Relaxed structures from a DFT study of interstitial H in amorphous In-Ga-Zn oxide (In:Ga:Zn = 1:4:1)

They can include metastable forms and reference structures, such as a clean host or a free molecule. Learned potentials proposed many of the starting structures, and made any amorphous part.

A periodic cell (Ga48HIn12O102Zn12, charge +1), relaxed in HSE06:
175
Lattice="12.8658 0 0 0 12.8658 0 0 0 12.8658" pbc="T T T"
O 10.319 1.561 0.105
O 4.729 6.367 0.069
O 12.562 3.517 0.389
Ga 9.868 6.509 0.389
H 8.78 8.66 0.378
O 7.4 1.97 0.494
O 1.758 6.886 0.638
Ga 8.765 0.734 0.652
In 6.591 7.121 0.657
O 4.221 0.456 0.755
Ga 7.949 3.865 0.781
Zn 4.695 4.538 0.797
Ga 4.122 11.286 0.75
O 9.636 4.717 0.941
O 11.6 6.866 0.875
O 0.141 9.234 0.895
Zn 7.45 10.584 0.926
O 2.248 11.632 1.063
Ga 5.693 1.568 1.271
Ga 11.574 2.228 1.293
In 2.028 0.877 1.421
Zn 12.228 5.117 1.354
O 6.703 5.189 1.515
O 6.492 8.989 1.523
O 12.808 0.948 1.785
O 3.137 4.513 1.939
O 9.12 10.045 1.944
Ga 2.013 5.916 2.158
O 9.118 6.961 2.153
O 5.365 3.056 2.293
O 9.249 0.335 2.403
O 4.351 10.645 2.507
Ga 12.501 9.541 2.57
O 11.76 11.299 2.562
O 6.383 0.474 2.681
O 8.141 3.37 2.694
Ga 9.935 11.516 2.685
O 11.032 3.067 2.822
O 0.486 5.252 2.87
O 2.484 2.061 3.032
Ga 9.494 8.502 3.001
Zn 2.501 10.884 3.026
In 9.486 4.995 3.097
Ga 5.571 9.361 3.059
O 2.902 7.197 3.18
Ga 12.78 12.669 3.225
Ga 3.803 3.357 3.296
Ga 6.524 4.288 3.357
O 1.192 9.645 3.518
O 11.179 8.829 3.625
O 1.685 12.554 3.619
In 8.075 1.55 3.837
O 5.649 7.704 3.862
O 4.833 4.805 4.082
O 6.457 10.684 4.081
Ga 5.696 12.38 4.086
Ga 4.27 6.492 4.184
O 7.627 5.557 4.307
Ga 11.332 2.254 4.436
O 8.308 8.657 4.439
Ga 1.978 8.237 4.475
O 9.48 11.404 4.489
O 11.77 0.425 4.601
Ga 2.793 0.95 4.552
O 10.672 5.651 4.576
O 4.256 2.12 4.737
O 0.359 7.456 4.743
In 12.794 5.401 4.886
O 4.031 12.314 4.923
O 6.901 3.093 4.952
Ga 7.237 7.228 5.021
Ga 8.011 10.398 4.998
O 9.662 2.062 5.17
O 3.332 9.327 5.19
O 6.81 0.442 5.327
O 12.513 3.262 5.358
Ga 11.984 8.715 5.443
Ga 10.925 11.891 5.59
Ga 5.723 1.986 5.81
O 3.382 6.865 5.753
O 12.156 10.578 5.755
O 1.77 4.803 5.943
Zn 7.701 4.463 6.119
Ga 3.505 10.953 6.094
O 1.929 1.487 6.158
Ga 1.137 3.166 6.42
Ga 10.218 6.05 6.364
O 6.114 7.569 6.468
O 10.622 8.081 6.493
O 8.467 6.784 6.557
Ga 4.42 8.303 6.551
O 1.805 11.488 6.616
O 8.04 10.631 6.785
O 9.449 4.348 6.938
O 11.986 5.812 6.905
Ga 9.773 2.548 6.987
O 0.482 8.621 6.963
Zn 8.001 12.715 7.034
O 4.802 10.099 7.072
O 10.206 12.543 7.103
Zn 9.069 8.857 7.202
Ga 2.712 5.904 7.253
Ga 0.512 10.37 7.424
Ga 1.927 0.259 7.522
O 5.198 2.248 7.512
O 8.277 1.703 7.625
O 6.513 5.012 7.555
O 11.254 2.011 7.949
Ga 7.16 6.76 7.924
Ga 12.727 7.161 7.887
O 3.552 4.455 8.094
O 3.824 7.515 8.112
O 6.384 12.529 8.187
O 0.975 3.226 8.274
O 3.545 12.58 8.275
Ga 5.354 3.942 8.444
In 6.393 10.463 8.364
Ga 11.477 12.854 8.401
O 1.428 6.399 8.548
O 7.579 8.674 8.489
O 0.513 0.351 8.647
O 12.055 10.922 8.572
Ga 5.068 0.868 8.847
O 1.928 9.99 8.948
Ga 12.13 3.223 9.004
Ga 2.556 3.446 9.263
O 11.705 7.693 9.344
Ga 8.009 1.687 9.424
Ga 3.026 8.542 9.362
O 11.182 4.676 9.545
O 7.943 6.444 9.601
Ga 3.113 11.312 9.573
O 3.555 1.989 9.682
O 6.377 2.489 9.72
O 4.361 9.94 9.849
O 10.982 0.104 10.18
O 9.255 2.813 10.151
O 5.209 4.761 10.171
In 8.975 4.817 10.298
In 11.946 9.688 10.267
O 8.2 0.141 10.368
Ga 11.579 6.222 10.445
Zn 1.71 6.107 10.499
In 8.189 8.439 10.513
O 6.922 10.431 10.485
O 5.25 0.109 10.649
O 9.852 9.8 10.632
O 12.524 2.306 10.661
Zn 9.598 11.68 10.714
In 0.432 0.206 10.763
O 3.183 7.358 10.775
O 1.982 4.162 10.856
Zn 4.981 6.488 10.882
O 2.428 12.18 11.028
Zn 10.577 1.801 11.073
Ga 6.052 3.512 11.224
O 0.655 8.731 11.314
Ga 6.807 12.152 11.265
O 10.008 6.271 11.399
O 6.155 8.037 11.435
Ga 5.298 9.699 11.449
In 3.708 1.17 11.594
O 0.11 6.063 11.561
O 12.626 11.341 11.573
Ga 0.805 3.209 11.863
O 7.541 4.367 11.882
O 1.721 1.608 12.317
In 1.365 10.398 12.448
O 4.924 2.825 12.502
O 3.599 9.669 12.576
O 8.532 7.911 12.68
O 5.745 11.12 12.675
O 8.209 12.029 12.727
Ga 0.19 7.59 12.78
Zn 3.297 7.726 12.773

A periodic cell (Ga48HIn12O102Zn12, charge +1), relaxed in r2SCAN:
175
Lattice="12.8658 0 0 0 12.8658 0 0 0 12.8658" pbc="T T T"
O 10.282 1.612 0.139
O 8.863 11.709 0.125
O 12.519 3.556 0.405
Ga 9.727 6.661 0.388
O 7.392 1.849 0.488
Ga 8.782 0.619 0.646
O 1.707 6.871 0.581
In 6.594 7.087 0.624
Zn 8.062 9.931 0.621
O 4.258 0.446 0.71
Ga 7.969 3.817 0.737
Ga 4.198 11.323 0.718
Zn 4.672 4.516 0.766
O 9.623 4.778 0.845
O 11.502 6.973 0.788
O 0.172 9.269 0.899
O 2.285 11.632 1.041
Zn 12.121 5.214 1.24
Ga 5.713 1.52 1.302
Ga 11.541 2.262 1.332
In 1.996 0.863 1.443
O 6.429 9.023 1.361
O 6.681 5.14 1.466
O 12.769 0.973 1.821
O 3.102 4.527 1.918
Ga 1.954 5.919 2.124
O 9.112 6.91 2.232
O 9.231 9.923 2.152
O 5.333 3.037 2.263
O 9.28 0.384 2.45
O 4.418 10.739 2.497
O 8.137 3.346 2.642
Ga 12.516 9.568 2.58
O 11.749 11.303 2.608
O 6.37 0.477 2.746
Ga 9.9 11.527 2.661
O 0.37 5.343 2.796
O 10.978 3.096 2.865
O 2.455 2.083 3.033
Ga 5.654 9.404 2.959
Zn 2.538 10.886 2.997
In 9.514 4.943 3.064
O 2.892 7.21 3.114
Ga 9.611 8.393 3.115
Ga 3.782 3.375 3.283
Ga 6.522 4.28 3.303
Ga 12.757 12.683 3.263
O 1.222 9.66 3.515
O 1.684 12.56 3.591
O 11.302 8.746 3.687
In 8.069 1.517 3.842
O 5.683 7.722 3.78
O 4.838 4.817 4.039
Ga 4.287 6.514 4.096
O 6.465 10.641 4.124
Ga 5.681 12.326 4.105
O 7.613 5.536 4.293
Ga 11.286 2.261 4.484
Ga 2.011 8.243 4.454
O 8.378 8.617 4.51
O 9.463 11.448 4.507
Ga 2.771 0.968 4.559
O 10.638 5.649 4.598
O 11.771 0.447 4.657
O 4.215 2.165 4.755
O 6.896 3.069 4.911
In 12.76 5.414 4.854
O 0.435 7.445 4.862
O 4.009 12.336 4.938
Ga 7.233 7.222 4.986
Ga 8.05 10.367 4.992
O 9.616 2.068 5.226
O 3.329 9.368 5.182
O 12.492 3.288 5.348
O 6.766 0.406 5.394
Ga 12.039 8.735 5.497
Ga 10.91 11.895 5.61
O 3.411 6.878 5.69
Ga 5.706 1.983 5.782
O 12.154 10.596 5.797
O 1.75 4.832 5.895
Zn 7.693 4.454 6.068
Ga 3.462 10.994 6.121
O 1.897 1.515 6.162
Ga 1.115 3.201 6.413
Ga 10.2 6.008 6.394
O 6.146 7.692 6.441
O 10.671 8.052 6.536
Ga 4.41 8.333 6.495
O 8.465 6.763 6.55
O 1.755 11.534 6.599
O 8.035 10.584 6.799
O 11.962 5.761 6.946
O 9.38 4.324 7.015
Zn 7.984 12.678 7.046
Ga 9.697 2.514 7.059
O 0.492 8.659 7.05
O 4.767 10.126 7.082
O 10.153 12.524 7.125
Ga 2.646 5.969 7.2
Zn 9.097 8.805 7.218
O 6.383 5.077 7.373
Ga 1.888 0.292 7.538
O 5.21 2.31 7.499
Ga 0.542 10.41 7.499
O 8.242 1.627 7.733
Ga 7.124 6.76 7.875
Ga 12.663 7.173 7.884
O 11.222 1.995 7.959
O 3.449 4.501 8.056
O 3.796 7.541 8.063
O 3.555 12.62 8.189
O 0.918 3.272 8.267
Ga 5.239 4.045 8.302
In 6.422 10.368 8.277
O 6.457 12.507 8.373
Ga 11.408 12.845 8.435
O 1.376 6.408 8.536
O 7.659 8.587 8.563
O 12.047 10.949 8.617
O 0.463 0.38 8.657
Ga 5.043 0.925 8.81
Ga 12.084 3.224 9.003
O 2.044 10.1 8.955
Ga 2.486 3.497 9.267
O 11.608 7.71 9.332
Ga 3.078 8.614 9.335
Ga 7.979 1.528 9.544
O 7.794 6.242 9.543
O 3.457 2.009 9.648
O 11.119 4.663 9.602
Ga 3.28 11.425 9.632
O 6.293 2.215 9.837
O 4.495 9.966 9.868
O 9.246 2.728 10.115
O 5.215 4.705 10.074
O 10.891 0.126 10.218
In 8.96 4.724 10.251
In 11.839 9.695 10.275
O 7.151 10.513 10.332
H 8.141 10.472 10.298
Ga 11.504 6.25 10.446
Zn 1.663 6.173 10.482
O 4.911 12.781 10.505
In 8.339 8.055 10.579
O 9.734 9.82 10.644
O 12.498 2.331 10.67
O 3.183 7.391 10.739
In 0.364 0.205 10.769
O 8.109 0.206 10.838
Zn 4.968 6.445 10.811
O 1.947 4.216 10.874
Zn 10.575 1.846 11.132
O 2.326 12.145 11.052
Ga 6.554 12.16 11.063
Ga 6.015 3.452 11.167
O 9.859 6.405 11.297
O 6.142 8.005 11.315
O 0.62 8.78 11.275
Zn 9.807 11.732 11.261
O 0.05 6.1 11.543
In 3.636 1.237 11.589
Ga 5.217 9.57 11.557
O 12.471 11.372 11.641
O 7.524 4.269 11.836
Ga 0.77 3.246 11.881
O 1.671 1.631 12.341
In 1.333 10.462 12.409
O 4.864 2.84 12.461
O 5.785 11.135 12.487
O 3.626 9.63 12.631
O 8.417 7.975 12.734
Ga 0.149 7.653 12.754
Zn 3.276 7.676 12.766
O 4.717 6.329 12.858

A periodic cell (Ga48HIn12O102Zn12, charge +1), relaxed in HSE06:
175
Lattice="12.8658 0 0 0 12.8658 0 0 0 12.8658" pbc="T T T"
O 10.296 1.595 0.149
O 8.869 11.716 0.138
O 12.516 3.555 0.387
Ga 9.733 6.658 0.397
O 7.402 1.853 0.51
O 1.703 6.898 0.61
In 6.584 7.092 0.606
Zn 8.075 9.922 0.63
O 4.287 0.439 0.696
Ga 8.789 0.62 0.661
Ga 7.955 3.827 0.744
Ga 4.209 11.316 0.701
Zn 4.666 4.518 0.765
O 11.509 6.966 0.778
O 9.603 4.784 0.855
O 0.156 9.289 0.903
O 2.295 11.644 1.02
Zn 12.155 5.219 1.235
Ga 5.723 1.515 1.313
Ga 11.55 2.266 1.33
In 2.003 0.861 1.435
O 6.447 9.007 1.373
O 6.679 5.157 1.463
O 12.785 0.985 1.819
O 3.101 4.527 1.924
Ga 1.963 5.922 2.134
O 9.146 6.918 2.241
O 9.246 9.925 2.156
O 5.342 3.041 2.256
O 9.258 0.379 2.466
O 4.412 10.713 2.472
Ga 12.511 9.585 2.586
O 11.748 11.319 2.615
O 8.133 3.366 2.652
Ga 9.899 11.532 2.667
O 6.368 0.498 2.774
O 0.382 5.345 2.805
O 10.973 3.085 2.86
O 2.498 2.057 3.014
Ga 5.659 9.407 2.956
Zn 2.535 10.894 2.969
In 9.508 4.955 3.059
O 2.89 7.199 3.139
Ga 9.618 8.402 3.127
Ga 3.796 3.37 3.276
Ga 6.522 4.296 3.3
Ga 12.761 12.698 3.258
O 1.229 9.659 3.496
O 1.683 12.562 3.584
O 11.309 8.756 3.694
In 8.064 1.54 3.844
O 5.67 7.739 3.801
O 4.839 4.822 4.021
Ga 4.29 6.516 4.114
O 6.469 10.656 4.112
Ga 5.694 12.342 4.129
O 7.604 5.553 4.288
Ga 2 8.25 4.442
Ga 2.78 0.962 4.55
Ga 11.275 2.263 4.48
O 8.37 8.623 4.507
O 9.472 11.433 4.509
O 11.768 0.451 4.647
O 10.642 5.632 4.588
O 4.213 2.168 4.764
O 6.893 3.078 4.911
In 12.759 5.419 4.855
O 0.437 7.449 4.876
O 4.01 12.323 4.929
Ga 7.225 7.233 4.99
Ga 8.048 10.372 4.987
O 9.612 2.056 5.228
O 3.315 9.341 5.205
O 12.486 3.287 5.339
O 6.762 0.426 5.408
Ga 12.037 8.739 5.509
Ga 10.917 11.894 5.601
O 3.434 6.849 5.712
Ga 5.703 2.002 5.787
O 12.156 10.597 5.806
O 1.732 4.824 5.901
O 1.889 1.508 6.143
Zn 7.687 4.472 6.063
Ga 3.462 10.975 6.107
Ga 1.1 3.19 6.404
Ga 10.198 6.006 6.376
O 8.466 6.761 6.541
O 6.149 7.69 6.453
O 10.66 8.053 6.524
Ga 4.408 8.317 6.508
O 1.764 11.515 6.602
O 8.024 10.582 6.792
O 11.951 5.77 6.934
O 9.382 4.32 6.987
Ga 9.693 2.516 7.057
O 0.47 8.659 7.065
O 4.769 10.12 7.074
O 10.158 12.514 7.114
Zn 7.97 12.685 7.061
Ga 2.633 5.958 7.197
Zn 9.091 8.805 7.218
O 6.388 5.086 7.383
Ga 1.88 0.282 7.513
O 5.23 2.324 7.51
Ga 0.545 10.405 7.514
O 8.263 1.619 7.763
Ga 7.144 6.757 7.878
Ga 12.655 7.167 7.886
O 11.209 1.998 7.969
O 3.443 4.503 8.062
O 3.773 7.552 8.07
O 3.536 12.643 8.2
O 0.918 3.244 8.259
Ga 5.231 4.062 8.295
In 6.421 10.362 8.258
O 6.437 12.495 8.379
Ga 11.392 12.839 8.426
O 1.362 6.389 8.523
O 0.447 0.365 8.62
O 7.657 8.581 8.566
O 12.052 10.941 8.633
Ga 5.039 0.933 8.816
Ga 12.092 3.204 9.015
O 2.043 10.11 8.957
Ga 2.481 3.486 9.26
O 11.615 7.699 9.342
Ga 3.081 8.633 9.339
O 7.849 6.241 9.533
Ga 7.991 1.537 9.568
O 11.143 4.643 9.632
Ga 3.272 11.442 9.633
O 3.48 2.029 9.663
O 6.298 2.19 9.86
O 4.48 9.976 9.866
O 5.238 4.713 10.063
O 10.879 0.116 10.204
O 9.246 2.735 10.154
In 8.976 4.724 10.29
In 11.825 9.688 10.276
O 7.141 10.506 10.305
H 8.125 10.454 10.282
Zn 1.659 6.169 10.464
Ga 11.514 6.242 10.457
O 4.889 12.777 10.504
In 8.341 8.043 10.578
O 9.726 9.805 10.642
In 0.35 0.172 10.717
O 12.521 2.288 10.672
O 3.172 7.399 10.733
O 8.098 0.187 10.831
Zn 4.949 6.447 10.813
O 1.92 4.208 10.853
O 2.297 12.157 11.038
Ga 6.539 12.151 11.029
Zn 10.585 1.826 11.14
Ga 6.017 3.452 11.158
O 9.874 6.395 11.309
O 6.141 8.008 11.308
O 0.601 8.81 11.292
Zn 9.787 11.724 11.259
O 0.063 6.13 11.546
Ga 5.212 9.57 11.542
In 3.653 1.253 11.595
O 12.456 11.379 11.632
O 7.519 4.263 11.839
Ga 0.784 3.218 11.883
O 1.724 1.656 12.369
In 1.302 10.484 12.416
O 4.869 2.853 12.452
O 5.789 11.127 12.463
O 3.631 9.635 12.619
O 8.411 7.95 12.726
Ga 0.151 7.67 12.762
Zn 3.265 7.683 12.758
O 4.715 6.337 12.855

A periodic cell (Ga48HIn12O102Zn12, charge +1), relaxed in r2SCAN:
175
Lattice="12.8658 0 0 0 12.8658 0 0 0 12.8658" pbc="T T T"
O 10.308 1.538 0.099
H 12.053 10.163 0.135
O 4.682 6.398 0.177
O 12.547 3.457 0.401
Ga 9.771 6.693 0.381
O 7.398 1.971 0.493
In 6.603 7.103 0.539
Ga 8.745 0.708 0.636
O 11.96 9.323 0.636
O 4.233 0.493 0.732
O 1.707 7.053 0.702
Zn 7.636 10.295 0.7
Ga 7.967 3.89 0.808
Zn 4.693 4.587 0.843
Ga 4.241 11.344 0.761
O 9.653 4.806 0.923
O 11.542 6.856 0.965
O 2.316 11.585 0.984
Ga 5.692 1.614 1.275
Ga 11.552 2.172 1.306
Zn 12.014 5.039 1.329
In 2.033 0.8 1.414
O 6.681 5.168 1.533
O 6.433 8.966 1.495
O 12.808 0.915 1.788
O 3.044 4.446 1.874
Ga 1.948 5.868 2.108
O 9.034 10.123 2.058
O 9.031 6.979 2.204
O 5.318 3.069 2.333
O 9.227 0.433 2.419
Ga 12.193 9.601 2.433
O 4.435 10.775 2.518
O 11.64 11.379 2.59
O 6.348 0.51 2.694
O 8.133 3.398 2.713
O 11.017 3.081 2.803
O 0.398 5.218 2.788
O 1.088 9.445 2.761
Ga 9.809 11.606 2.752
O 2.464 2.007 3.025
Ga 9.355 8.544 2.989
Ga 5.598 9.396 3.046
Zn 2.495 10.789 2.992
In 9.442 5.058 3.1
Ga 3.737 3.376 3.309
O 2.809 7.059 3.269
Ga 12.765 12.668 3.253
Ga 6.472 4.326 3.36
O 11.043 8.876 3.647
O 1.669 12.46 3.609
In 8.01 1.569 3.851
O 5.613 7.783 3.974
O 4.758 4.871 4.072
Ga 1.756 8.334 4.116
O 6.434 10.682 4.149
Ga 5.654 12.36 4.059
O 7.597 5.56 4.345
Ga 4.241 6.579 4.295
Ga 11.279 2.275 4.423
O 8.304 8.676 4.527
O 11.774 0.463 4.632
Ga 2.777 0.919 4.55
O 10.652 5.661 4.602
O 0.245 7.501 4.63
O 9.389 11.506 4.561
O 2.975 9.595 4.653
O 4.16 2.193 4.802
In 12.762 5.405 4.796
O 6.84 3.11 4.959
Ga 7.252 7.231 5.05
O 4.016 12.346 4.966
Ga 7.971 10.415 5.076
O 9.627 2.044 5.184
O 6.757 0.441 5.34
O 12.456 3.29 5.355
Ga 11.882 8.731 5.391
Ga 10.876 11.958 5.6
O 12.115 10.616 5.671
Ga 5.667 1.978 5.814
O 1.781 4.744 5.803
Ga 3.408 10.842 5.924
O 3.495 6.975 5.978
O 1.853 1.446 6.143
Zn 7.713 4.426 6.127
Ga 1.084 3.127 6.385
Ga 10.255 5.986 6.414
O 8.55 6.753 6.595
O 6.247 7.531 6.563
O 10.693 8.092 6.627
O 1.788 11.455 6.637
O 0.501 8.669 6.828
O 12.072 5.802 6.887
Ga 4.6 8.148 6.92
O 4.681 9.978 6.925
O 8.027 10.614 6.866
Ga 9.759 2.5 7.005
O 9.47 4.308 6.96
Ga 2.661 5.733 7.106
Zn 7.949 12.705 7.065
O 10.185 12.543 7.151
Zn 9.089 8.842 7.274
Ga 0.416 10.398 7.298
Ga 1.929 0.238 7.529
O 5.2 2.204 7.547
O 8.241 1.695 7.643
O 6.523 4.981 7.553
Ga 12.743 7.241 7.784
O 11.263 1.988 7.952
Ga 7.261 6.692 7.98
O 3.544 4.417 8.053
O 0.96 3.332 8.243
O 3.542 12.53 8.23
O 6.357 12.462 8.188
O 1.626 6.674 8.384
In 6.379 10.397 8.427
Ga 11.474 12.858 8.428
Ga 5.389 3.913 8.483
O 4.282 7.527 8.596
O 7.637 8.631 8.567
O 12.102 10.934 8.575
O 0.514 0.384 8.652
Ga 5.027 0.782 8.808
Ga 12.119 3.217 9.006
O 1.948 9.783 9.006
Ga 2.629 8.085 9.239
Ga 2.547 3.441 9.254
O 11.909 7.709 9.359
Ga 3.164 11.141 9.422
Ga 7.988 1.767 9.452
O 11.229 4.713 9.522
O 3.492 1.946 9.644
O 6.416 2.673 9.739
O 7.939 6.37 9.661
O 4.649 10.166 9.755
O 9.331 2.826 10.127
O 11.028 0.023 10.231
O 5.09 4.83 10.169
In 11.999 9.695 10.28
O 8.232 0.234 10.407
In 9.055 4.825 10.386
Ga 11.667 6.233 10.432
Zn 4.975 6.716 10.422
O 5.326 0.227 10.646
O 12.499 2.279 10.636
In 8.272 8.377 10.613
O 9.944 9.79 10.614
O 7.127 10.457 10.55
In 0.437 0.16 10.765
Zn 9.542 11.642 10.798
O 1.979 4.051 10.915
O 3.075 7.323 10.876
O 2.453 12.059 10.883
Zn 10.554 1.724 11.07
Zn 1.889 5.933 11.149
Ga 6.024 3.673 11.253
O 6.083 8.044 11.336
Ga 6.847 12.184 11.264
O 10.094 6.382 11.369
Ga 5.385 9.752 11.391
O 0.681 8.736 11.47
In 3.754 1.225 11.581
O 0.088 6.021 11.681
O 12.704 11.283 11.698
Ga 0.762 3.088 11.885
O 7.564 4.421 11.917
In 1.709 10.446 12.157
O 1.694 1.479 12.267
O 4.919 2.887 12.508
O 3.713 9.686 12.531
O 5.825 11.171 12.645
O 8.422 7.902 12.679
O 8.356 11.958 12.691
Ga 0.064 7.598 12.833
Zn 3.383 7.769 12.841

A periodic cell (Ga48HIn12O102Zn12, charge +1), relaxed in HSE06:
175
Lattice="12.8658 0 0 0 12.8658 0 0 0 12.8658" pbc="T T T"
O 10.317 1.518 0.103
H 12.039 10.144 0.137
O 4.694 6.421 0.191
O 12.555 3.442 0.385
Ga 9.784 6.67 0.379
O 7.4 1.992 0.524
In 6.608 7.116 0.538
Ga 8.743 0.728 0.649
O 11.949 9.314 0.645
O 4.255 0.497 0.723
O 1.71 7.058 0.721
Zn 7.597 10.362 0.734
Ga 4.232 11.333 0.749
Ga 7.961 3.904 0.828
Zn 4.692 4.606 0.854
O 9.646 4.807 0.962
O 11.555 6.83 0.955
O 2.322 11.594 0.968
Ga 5.697 1.616 1.297
Ga 11.573 2.152 1.294
In 2.047 0.791 1.398
Zn 12.014 5.009 1.351
O 6.685 5.184 1.541
O 6.464 8.965 1.512
O 12.834 0.899 1.77
O 3.045 4.452 1.887
Ga 1.946 5.869 2.119
O 9.029 10.152 2.056
O 9.046 7.008 2.198
O 5.323 3.08 2.337
O 9.202 0.437 2.429
Ga 12.181 9.611 2.432
O 4.415 10.727 2.488
O 11.636 11.388 2.591
O 6.344 0.531 2.723
O 8.132 3.422 2.738
O 11.04 3.047 2.787
O 0.403 5.215 2.801
O 1.072 9.452 2.761
Ga 9.81 11.623 2.761
O 2.505 1.98 3.001
Ga 9.345 8.574 2.982
Ga 5.601 9.399 3.044
Zn 2.491 10.784 2.99
In 9.406 5.108 3.108
Ga 12.772 12.67 3.242
Ga 3.744 3.374 3.306
O 2.793 7.052 3.291
Ga 6.466 4.34 3.366
O 11.031 8.892 3.646
O 1.67 12.458 3.607
In 8.009 1.598 3.861
O 5.597 7.799 3.988
O 4.753 4.88 4.064
Ga 1.735 8.336 4.106
O 6.433 10.702 4.135
Ga 5.67 12.384 4.093
O 7.581 5.584 4.342
Ga 4.234 6.584 4.301
Ga 11.279 2.271 4.414
Ga 2.783 0.912 4.539
O 8.285 8.69 4.515
O 11.775 0.458 4.617
O 10.648 5.643 4.595
O 0.229 7.505 4.63
O 9.394 11.502 4.564
O 2.95 9.59 4.657
O 4.154 2.198 4.81
In 12.755 5.407 4.799
O 6.834 3.127 4.968
O 4.015 12.336 4.955
Ga 7.242 7.248 5.054
Ga 7.966 10.426 5.069
O 9.632 2.036 5.184
O 12.454 3.287 5.347
O 6.757 0.47 5.353
Ga 11.869 8.73 5.396
Ga 10.885 11.957 5.593
O 12.11 10.61 5.684
Ga 5.66 2.004 5.823
O 1.769 4.737 5.813
Ga 3.403 10.831 5.917
O 3.513 6.958 5.993
O 1.849 1.436 6.126
Zn 7.707 4.45 6.134
Ga 1.077 3.115 6.373
Ga 10.25 5.99 6.401
O 8.544 6.748 6.584
O 6.253 7.533 6.573
O 10.67 8.095 6.615
O 1.788 11.437 6.643
O 0.477 8.658 6.831
O 9.472 4.308 6.941
O 12.063 5.815 6.872
Ga 4.607 8.143 6.926
O 4.676 9.97 6.915
O 8.011 10.616 6.856
Ga 9.763 2.505 7.001
Ga 2.662 5.72 7.104
O 10.2 12.525 7.147
Zn 7.937 12.714 7.079
Zn 9.078 8.857 7.278
Ga 0.414 10.382 7.308
Ga 1.913 0.225 7.508
O 5.214 2.211 7.561
O 6.527 4.992 7.572
O 8.262 1.693 7.66
Ga 12.741 7.231 7.789
O 11.258 1.982 7.952
Ga 7.279 6.695 7.983
O 3.549 4.42 8.067
O 0.97 3.295 8.231
O 3.52 12.541 8.234
O 6.337 12.455 8.185
O 1.629 6.668 8.372
In 6.37 10.401 8.423
Ga 11.47 12.846 8.426
Ga 5.398 3.92 8.498
O 0.504 0.368 8.635
O 4.283 7.543 8.603
O 7.624 8.639 8.571
O 12.115 10.916 8.595
Ga 5.013 0.775 8.807
Ga 12.135 3.188 9.006
O 1.959 9.766 8.983
Ga 2.55 3.421 9.241
Ga 2.624 8.074 9.23
O 11.919 7.691 9.369
Ga 3.151 11.135 9.408
Ga 7.999 1.781 9.462
O 11.267 4.689 9.518
O 8 6.386 9.646
O 3.514 1.951 9.654
O 6.437 2.697 9.747
O 4.652 10.192 9.745
O 11.024 0.013 10.221
O 9.336 2.834 10.15
O 5.113 4.846 10.175
In 11.985 9.679 10.291
O 8.226 0.232 10.389
In 9.062 4.824 10.403
Ga 11.687 6.205 10.431
Zn 4.967 6.732 10.417
O 7.122 10.467 10.543
O 5.328 0.244 10.649
O 12.519 2.24 10.634
In 8.252 8.388 10.611
O 9.934 9.779 10.609
In 0.439 0.131 10.741
Zn 9.533 11.638 10.78
O 1.972 4.029 10.895
O 3.064 7.315 10.868
O 2.421 12.033 10.861
Zn 10.561 1.711 11.071
Zn 1.9 5.906 11.132
Ga 6.041 3.69 11.257
O 6.08 8.062 11.332
Ga 6.844 12.192 11.254
O 10.136 6.312 11.39
Ga 5.374 9.761 11.377
O 0.665 8.751 11.489
In 3.788 1.268 11.592
O 0.113 6.029 11.673
O 12.693 11.28 11.693
Ga 0.776 3.059 11.88
O 7.579 4.419 11.929
In 1.694 10.455 12.153
O 1.733 1.475 12.264
O 4.931 2.912 12.507
O 3.698 9.693 12.508
O 8.42 7.824 12.64
O 5.814 11.163 12.638
O 8.318 11.997 12.694
Ga 0.072 7.583 12.835
Zn 3.374 7.771 12.83
